Relaxed surfaces of TlPaO3 (Pm-3m)

Miller indices refer to the conventional cell with roughly a = 4.4 Å. A slab's termination, or an adsorbate's site, needn't be the most stable one. Unless it was free, the lattice is the bulk crystal's, which may come from another functional.

A (100) slab (24 O, 8 Pa and 8 Tl atoms), relaxed in r2SCAN:
40
Lattice="4.3777 0 0 0 8.7553 0 0 0 33.0107" pbc="T T F"
Tl 0 8.043 7.504
O 2.189 6.767 7.925
O 0 2.194 9.872
Pa 2.189 6.562 9.906
O 0 6.77 9.899
O 2.189 0.15 9.956
Pa 2.189 2.212 10.001
O 2.189 4.277 9.983
O 2.189 2.218 12.149
Tl 0 4.397 12.127
O 2.189 6.591 12.096
Tl 0 8.736 12.056
O 2.189 0.02 14.331
O 0 2.232 14.334
Pa 2.189 2.209 14.336
O 2.189 4.403 14.31
O 0 6.58 14.297
Pa 2.189 6.591 14.299
Tl 0 0.02 16.504
O 2.189 2.212 16.521
Tl 0 4.398 16.507
O 2.189 6.59 16.489
O 2.189 0.025 18.701
O 0 2.203 18.714
Pa 2.189 2.214 18.711
O 2.189 4.397 18.68
O 0 6.61 18.677
Pa 2.189 6.586 18.674
Tl 0 0.019 20.883
O 2.189 2.213 20.915
O 2.189 6.596 20.861
Tl 0 4.359 20.954
Pa 2.189 6.59 23.01
O 2.189 8.655 23.028
Pa 2.189 2.184 23.105
O 0 2.392 23.112
O 2.189 4.528 23.054
O 0 6.572 23.139
O 2.189 2.389 25.086
Tl 0 3.665 25.507

A (110) slab (15 O, 5 Pa and 5 Tl atoms), relaxed in r2SCAN:
25
Lattice="4.3777 0 0 0 6.191 0 0 0 30.9774" pbc="T T F"
O 2.189 1.48 8.028
Tl 0 2.744 8.564
Pa 2.189 0.039 9.388
O 0 0.152 9.354
O 2.189 4.64 10.754
O 2.189 1.503 10.966
Tl 0 0.059 12.437
O 0 3.113 12.418
Pa 2.189 3.125 12.387
O 2.189 4.693 13.914
O 2.189 1.597 13.966
O 0 0.043 15.489
Pa 2.189 0.035 15.489
Tl 0 3.118 15.489
O 2.189 1.597 17.012
O 2.189 4.693 17.064
Tl 0 0.059 18.541
O 0 3.113 18.56
Pa 2.189 3.125 18.59
O 2.189 1.503 20.011
O 2.189 4.64 20.223
Pa 2.189 0.039 21.59
O 0 0.152 21.623
Tl 0 2.744 22.413
O 2.189 1.48 22.95

A (310) slab (48 O, 16 Pa and 16 Tl atoms), relaxed in r2SCAN:
80
Lattice="8.7553 0 0 0 13.8434 0 0 0 26.5747" pbc="T T F"
O 2.189 4.451 7.828
O 4.576 2.68 8.247
O 8.557 2.68 8.247
O 2.189 11.285 8.191
Tl 0.344 9.559 8.293
Tl 4.034 9.559 8.293
Pa 2.189 2.679 8.456
Pa 6.566 2.581 8.565
O 2.189 0.724 8.914
O 6.566 0.552 9.035
O 2.189 8.071 9.188
Tl 0.187 5.964 9.419
Tl 4.191 5.964 9.419
O 6.566 7.331 9.4
Pa 2.189 12.42 9.831
O 4.457 12.38 9.867
O 8.676 12.38 9.867
Pa 6.566 12.402 9.954
O 6.566 10.355 10.245
O 6.566 3.502 10.417
O 2.189 3.237 10.545
O 2.189 10.512 10.918
Pa 6.566 8.266 11.14
O 0.031 8.28 11.179
O 4.347 8.28 11.179
Tl 0.052 1.314 11.33
Tl 4.325 1.314 11.33
Pa 2.189 8.344 11.286
O 2.189 6.118 11.645
O 2.189 13.362 11.786
O 6.566 13.106 11.982
O 6.566 6.194 12.151
Pa 2.189 4.156 12.515
O 0 4.085 12.615
O 4.378 4.085 12.615
Pa 6.566 4.148 12.576
Tl 0.064 11.049 12.636
Tl 4.314 11.049 12.636
O 6.566 9.129 13.136
O 6.566 2.07 13.224
O 2.189 2.083 13.351
O 2.189 8.868 13.439
Tl 4.441 6.947 13.939
Tl 8.692 6.947 13.939
Pa 2.189 0.005 13.999
O 0 0.068 13.96
O 4.377 0.068 13.96
Pa 6.566 13.84 14.06
O 2.189 11.802 14.423
O 2.189 4.891 14.593
O 6.566 4.634 14.788
O 6.566 11.878 14.93
Tl 4.43 2.839 15.244
Tl 8.703 2.839 15.244
Pa 6.566 9.653 15.289
Pa 2.189 9.731 15.434
O 4.409 9.716 15.396
O 8.724 9.716 15.396
O 6.566 7.485 15.656
O 6.566 0.916 16.03
O 2.189 0.651 16.158
O 2.189 7.641 16.33
Pa 2.189 5.595 16.621
O 0.079 5.617 16.708
O 4.299 5.617 16.708
Pa 6.566 5.576 16.744
O 2.189 10.665 17.175
Tl 4.564 12.033 17.156
Tl 8.569 12.033 17.156
O 6.566 9.925 17.386
O 2.189 3.601 17.54
O 6.566 3.429 17.661
Pa 2.189 1.572 18.01
Pa 6.566 1.474 18.119
O 0.198 1.473 18.327
O 4.179 1.473 18.327
Tl 4.722 8.438 18.282
Tl 8.411 8.438 18.282
O 6.566 6.711 18.384
O 6.566 13.546 18.747

A (210) slab (36 O, 12 Pa and 12 Tl atoms), relaxed in r2SCAN:
60
Lattice="8.7553 0 0 0 9.7888 0 0 0 27.2465" pbc="T T F"
Tl 8.71 9.221 7.791
O 2.255 4.662 7.933
Tl 3.804 6.715 8.128
O 4.577 2.881 8.526
O 8.61 2.887 8.537
Pa 6.586 2.845 8.849
Pa 2.229 2.97 8.822
O 1.806 7.875 8.853
O 7.049 7.862 8.92
Tl 0.1 6.009 9.54
O 6.623 0.938 9.576
O 2.175 1.093 9.57
O 4.329 8.615 10.49
O 6.552 3.899 10.622
Pa 6.555 8.741 10.667
Pa 2.197 8.823 10.694
O 2.241 3.837 10.769
O 0.045 8.981 10.867
O 2.069 6.853 11.727
Tl 0.03 1.881 11.76
Tl 4.37 1.924 11.797
O 6.692 6.822 11.773
O 6.441 0.018 12.574
O 2.338 0.11 12.591
Pa 6.583 4.889 12.632
O 0.017 4.808 12.685
Pa 2.198 4.922 12.66
O 4.389 4.91 12.791
O 6.579 2.92 13.559
Tl 0.008 7.826 13.588
O 2.201 2.953 13.688
Tl 4.385 7.836 13.658
O 0.011 0.963 14.456
Pa 2.205 0.984 14.615
Pa 6.575 0.951 14.586
O 4.394 1.065 14.562
O 6.715 5.763 14.655
O 2.063 5.855 14.673
Tl 8.748 3.949 15.449
Tl 4.407 3.992 15.487
O 2.314 8.84 15.474
O 6.447 8.809 15.52
O 4.422 6.681 16.38
O 6.619 2.036 16.478
O 2.175 1.975 16.625
Pa 6.575 6.839 16.553
Pa 2.178 6.921 16.58
O 8.707 7.047 16.756
O 6.552 4.781 17.676
O 2.245 4.936 17.671
Tl 4.477 9.653 17.707
O 2.671 7.8 18.326
Pa 6.606 2.903 18.425
Pa 2.209 3.028 18.397
O 6.184 7.787 18.394
O 0.2 2.992 18.721
O 4.232 2.986 18.71
Tl 8.182 8.947 19.119
O 6.633 1.211 19.314
Tl 4.333 6.441 19.456

A (211) slab (18 O, 6 Pa and 6 Tl atoms), relaxed in r2SCAN:
30
Lattice="6.191 0 0 0 7.5823 0 0 0 26.223" pbc="T T F"
Tl 5.014 2.428 7.427
O 5.255 7.56 7.686
Pa 0.017 6.278 8.781
O 3.213 2.412 8.904
O 4.684 4.966 9.368
O 1.529 5.084 9.392
Tl 3.18 0.229 10.343
Pa 3.131 3.775 10.404
O 0.093 7.567 10.456
O 1.627 2.506 11.446
O 4.659 2.51 11.465
O 3.141 5.064 12.113
Pa 0.048 1.282 12.257
Tl 0.042 5.03 12.325
O 1.592 0.012 13.146
O 4.687 7.57 13.077
Tl 3.138 2.552 13.898
Pa 3.143 6.3 13.966
O 0.045 2.518 14.11
O 1.564 5.073 14.758
O 4.723 5.076 14.777
O 3.189 0.016 15.767
Pa 0.035 3.807 15.819
Tl 0.085 7.353 15.881
O 4.624 2.499 16.831
O 1.589 2.617 16.855
O 0.118 5.17 17.319
Pa 3.112 1.305 17.442
O 2.159 0.022 18.537
Tl 1.918 5.154 18.796

A (210) slab (18 O, 6 Pa and 6 Tl atoms), relaxed in r2SCAN with the first 15 atoms held:
30
Lattice="4.3777 0 0 0 9.7888 0 0 0 28.2254" pbc="T T F"
O 2.189 0 11.666
O 0 4.894 11.666
Pa 2.189 4.894 11.666
O 2.189 2.937 12.644
Tl 0 7.831 12.644
O 0 0.979 13.623
Pa 2.189 0.979 13.623
O 2.189 5.873 13.623
Tl 0 3.916 14.602
O 2.189 8.81 14.602
O 2.189 1.958 15.581
O 0 6.852 15.581
Pa 2.189 6.852 15.581
Tl 0 0 16.56
O 2.189 4.894 16.56
O 2.189 7.793 8.074
Tl 0 6.317 8.268
O 0 8.707 9.783
Pa 2.189 8.775 9.774
Tl 0 2.619 9.919
O 2.189 3.942 9.853
O 2.189 6.959 10.869
Pa 2.189 2.976 17.407
O 2.189 8.006 17.516
O 0 3.041 17.594
O 2.189 1.188 18.58
Tl 0 6.146 19.315
Pa 2.189 8.959 19.399
O 0 8.91 19.476
O 2.189 7.196 20.295
